Relaxed surfaces of Rh2In3Sb (Fmm2)

Miller indices refer to the conventional cell with roughly a = 8.9 Å, b = 5.8 Å, c = 9.2 Å. A slab's termination, or an adsorbate's site, needn't be the most stable one. Unless it was free, the lattice is the bulk crystal's, which may come from another functional.

A (001) slab (6 In, 4 Rh and 2 Sb atoms), relaxed in RPBE with the first 6 atoms held:
12
Lattice="5.4201 0 0 -2.2827 4.9159 0 0 0 22.1686" pbc="T T F"
Sb 0 0 5.995
Rh 2.71 0 6.828
Rh -1.141 2.458 6.828
In 1.569 2.458 7.255
In 4.073 0.86 9.042
In -0.936 4.056 9.042
Sb 1.569 2.458 10.546
Rh 2.71 0 11.356
Rh -1.141 2.458 11.356
In 0 0 12.097
In 2.879 1.621 13.742
In 0.258 3.294 13.742

A (001) slab with CO added as an adsorbate (1 C, 6 In, 1 O, 4 Rh and 2 Sb atoms), relaxed in RPBE with the first 6 atoms held:
14
Lattice="5.4201 0 0 -2.2827 4.9159 0 0 0 22.1686" pbc="T T F"
In 2.881 1.62 5.88
In 0.256 3.296 5.88
In 0 0 7.544
Rh 2.71 0 8.268
Rh -1.141 2.458 8.268
Sb 1.569 2.458 9.042
In 4.079 0.901 10.601
In -0.939 4.012 10.602
In 1.572 2.454 12.316
Rh 0.432 4.913 12.756
Rh -1.138 2.455 13.093
Sb -2.279 4.913 13.57
C -1.137 2.459 14.987
O -1.135 2.464 16.148

A (001) slab with CO added as an adsorbate (1 C, 6 In, 1 O, 4 Rh and 2 Sb atoms), relaxed in RPBE with the first 6 atoms held:
14
Lattice="5.4201 0 0 -2.2827 4.9159 0 0 0 22.1686" pbc="T T F"
In 2.881 1.62 5.88
In 0.256 3.296 5.88
In 0 0 7.544
Rh 2.71 0 8.268
Rh -1.141 2.458 8.268
Sb 1.569 2.458 9.042
In 4.124 0.827 10.584
In -0.964 4.074 10.606
In 1.647 2.407 12.146
Rh -1.087 2.488 12.968
Rh 0.423 4.852 12.969
Sb 5.296 0.078 13.722
C 0.011 3.452 14.381
O 0.236 3.307 15.535
